Relaxed structures from a DFT study of NO adsorbed on Si-terminated Mo5Si3(110)

They can include metastable forms and reference structures, such as a clean host or a free molecule. Learned potentials proposed many of the starting structures, and made any amorphous part.

A slab (Mo30NOSi24), relaxed in rev-vdW-DF2 with the first 21 atoms held:
56
Lattice="10.0396 0 0 -0.743 10.012 0 0 0 22.5" pbc="T T F"
Si 9.141 0.834 6
Si 7.344 2.503 6
Si 5.547 4.172 6
Si 3.75 5.84 6
Si 1.953 7.509 6
Si 0.156 9.178 6
Mo 6.842 0.161 7.01
Mo 1.4 1.508 7.01
Mo 3.248 3.498 7.01
Mo 7.846 4.845 7.01
Mo -0.346 6.835 7.01
Mo 4.251 8.183 7.01
Si 4.121 0.834 7.129
Si 0.527 4.172 7.129
Si 6.973 7.509 7.129
Mo 8.93 2.409 8.058
Mo 5.758 2.597 8.058
Mo 5.335 5.746 8.058
Mo 2.164 5.935 8.058
Mo 1.741 9.083 8.058
Mo 8.61 9.272 8.058
Mo 5.002 0.017 9.427
Si 0.774 0.831 9.384
Si 7.469 0.837 9.384
Mo 3.242 1.651 9.427
Mo 1.415 3.347 9.401
Si 3.878 4.173 9.384
Si 7.228 4.179 9.403
Si 0.273 7.501 9.403
Si 3.623 7.508 9.384
Mo 6.086 8.333 9.4
Mo -0.359 4.995 9.455
Mo 7.86 6.684 9.456
Mo 8.936 2.428 10.749
Mo 5.761 2.598 10.723
Mo 5.356 5.752 10.749
Mo 2.148 5.926 10.748
Mo 1.741 9.081 10.723
Mo 8.604 9.253 10.749
Mo 6.83 0.17 11.736
Mo 1.414 1.498 11.737
Mo 3.261 3.485 11.737
Mo 4.243 8.194 11.736
Si 4.122 0.833 11.843
Si 0.631 4.077 11.76
Si 6.871 7.604 11.759
Mo 7.859 4.858 11.898
Mo -0.356 6.823 11.897
Si 9.142 0.834 12.765
Si 7.344 2.481 12.774
Si 5.528 4.168 12.774
Si 3.752 5.84 12.765
Si 1.975 7.511 12.773
Si 0.158 9.198 12.773
N 8.768 5.846 13.425
O 8.765 5.854 14.639

A slab (Mo30NOSi24), relaxed in rev-vdW-DF2 with the first 21 atoms held:
56
Lattice="10.0396 0 0 -0.743 10.012 0 0 0 22.5" pbc="T T F"
Si 9.141 0.834 6
Si 7.344 2.503 6
Si 5.547 4.172 6
Si 3.75 5.84 6
Si 1.953 7.509 6
Si 0.156 9.178 6
Mo 6.842 0.161 7.01
Mo 1.4 1.508 7.01
Mo 3.248 3.498 7.01
Mo 7.846 4.845 7.01
Mo -0.346 6.835 7.01
Mo 4.251 8.183 7.01
Si 4.121 0.834 7.129
Si 0.527 4.172 7.129
Si 6.973 7.509 7.129
Mo 8.93 2.409 8.058
Mo 5.758 2.597 8.058
Mo 5.335 5.746 8.058
Mo 2.164 5.935 8.058
Mo 1.741 9.083 8.058
Mo 8.61 9.272 8.058
Si 0.764 0.846 9.369
Si 7.467 0.818 9.374
Mo 3.226 1.666 9.409
Mo 1.397 3.364 9.424
Si 3.861 4.181 9.369
Si 7.21 4.169 9.379
Mo -0.362 4.998 9.424
Mo 7.852 6.692 9.418
Si 0.282 7.519 9.379
Si 3.643 7.51 9.374
Mo 6.08 8.338 9.449
Mo 4.982 0.035 9.576
Mo 8.903 2.408 10.71
Mo 5.714 2.541 10.729
Mo 5.337 5.742 10.734
Mo 2.162 5.961 10.71
Mo 1.795 9.132 10.729
Mo 8.614 9.27 10.735
Mo 1.346 1.534 11.72
Mo 3.217 3.55 11.72
Mo 7.851 4.85 11.721
Mo -0.351 6.828 11.72
Mo 6.936 0.153 11.838
Si 0.513 4.184 11.836
Si 7.025 7.46 11.793
Mo 4.266 8.091 11.838
Si 3.877 1.062 11.984
Si 5.535 4.139 12.736
Si 0.188 9.192 12.736
Si 9.175 0.865 12.806
Si 7.325 2.526 12.756
Si 3.722 5.805 12.806
Si 1.928 7.526 12.755
N 4.765 9.561 13.062
O 4.516 0.47 13.489

A slab (Mo30NOSi24), relaxed in rev-vdW-DF2 with the first 21 atoms held:
56
Lattice="10.0396 0 0 -0.743 10.012 0 0 0 22.5" pbc="T T F"
Si 9.141 0.834 6
Si 7.344 2.503 6
Si 5.547 4.172 6
Si 3.75 5.84 6
Si 1.953 7.509 6
Si 0.156 9.178 6
Mo 6.842 0.161 7.01
Mo 1.4 1.508 7.01
Mo 3.248 3.498 7.01
Mo 7.846 4.845 7.01
Mo -0.346 6.835 7.01
Mo 4.251 8.183 7.01
Si 4.121 0.834 7.129
Si 0.527 4.172 7.129
Si 6.973 7.509 7.129
Mo 8.93 2.409 8.058
Mo 5.758 2.597 8.058
Mo 5.335 5.746 8.058
Mo 2.164 5.935 8.058
Mo 1.741 9.083 8.058
Mo 8.61 9.272 8.058
Mo 5.02 0.018 9.394
Si 0.787 0.847 9.384
Si 7.467 0.846 9.374
Si 3.863 4.161 9.377
Si 7.218 4.159 9.373
Mo -0.354 5.007 9.393
Mo 7.856 6.691 9.424
Si 0.291 7.508 9.374
Si 3.614 7.506 9.373
Mo 6.093 8.33 9.424
Mo 3.239 1.653 9.495
Mo 1.408 3.352 9.494
Mo 8.929 2.42 10.739
Mo 5.35 5.761 10.695
Mo 1.753 9.083 10.738
Mo 8.62 9.282 10.7
Mo 5.697 2.619 10.79
Mo 2.191 5.876 10.789
Mo 6.862 0.166 11.715
Mo 7.84 4.87 11.703
Mo -0.341 6.855 11.715
Mo 4.277 8.178 11.704
Si 4.251 0.697 11.761
Si 0.381 4.291 11.761
Si 6.984 7.521 11.842
Mo 1.343 1.447 11.906
Mo 3.368 3.625 11.886
Si 9.087 0.804 12.791
Si 7.344 2.514 12.759
Si 5.644 4.275 12.843
Si 3.846 5.944 12.843
Si 1.965 7.51 12.759
Si 0.131 9.121 12.791
N 2.202 2.374 13.252
O 2.905 3.126 13.976

A slab (Mo30NOSi24), relaxed in rev-vdW-DF2 with the first 21 atoms held:
56
Lattice="10.0396 0 0 -0.743 10.012 0 0 0 22.5" pbc="T T F"
Si 9.141 0.834 6
Si 7.344 2.503 6
Si 5.547 4.172 6
Si 3.75 5.84 6
Si 1.953 7.509 6
Si 0.156 9.178 6
Mo 6.842 0.161 7.01
Mo 1.4 1.508 7.01
Mo 3.248 3.498 7.01
Mo 7.846 4.845 7.01
Mo -0.346 6.835 7.01
Mo 4.251 8.183 7.01
Si 4.121 0.834 7.129
Si 0.527 4.172 7.129
Si 6.973 7.509 7.129
Mo 8.93 2.409 8.058
Mo 5.758 2.597 8.058
Mo 5.335 5.746 8.058
Mo 2.164 5.935 8.058
Mo 1.741 9.083 8.058
Mo 8.61 9.272 8.058
Si 0.767 0.842 9.374
Si 7.448 0.827 9.382
Mo 3.228 1.67 9.408
Mo 1.406 3.361 9.426
Si 3.874 4.171 9.377
Si 7.215 4.165 9.379
Mo -0.364 4.997 9.426
Mo 7.844 6.698 9.433
Si 0.274 7.515 9.38
Si 3.627 7.514 9.37
Mo 4.989 0.032 9.488
Mo 6.078 8.341 9.465
Mo 8.93 2.401 10.7
Mo 5.75 2.547 10.748
Mo 5.353 5.747 10.719
Mo 2.162 5.932 10.713
Mo 1.76 9.129 10.721
Mo 8.576 9.282 10.736
Mo 1.416 1.528 11.728
Mo 3.245 3.505 11.735
Mo 7.863 4.886 11.718
Mo -0.363 6.832 11.725
Si 0.527 4.175 11.832
Si 6.97 7.507 11.838
Mo 4.198 8.086 11.778
Mo 6.916 0.212 11.898
Si 4.03 0.952 11.915
Si 5.555 4.162 12.733
Si 1.907 7.496 12.743
Si 0.16 9.171 12.729
Si 9.209 0.891 12.809
Si 7.411 2.602 12.766
Si 3.739 5.81 12.792
N 4.331 9.802 12.924
O 6.105 0.058 13.779
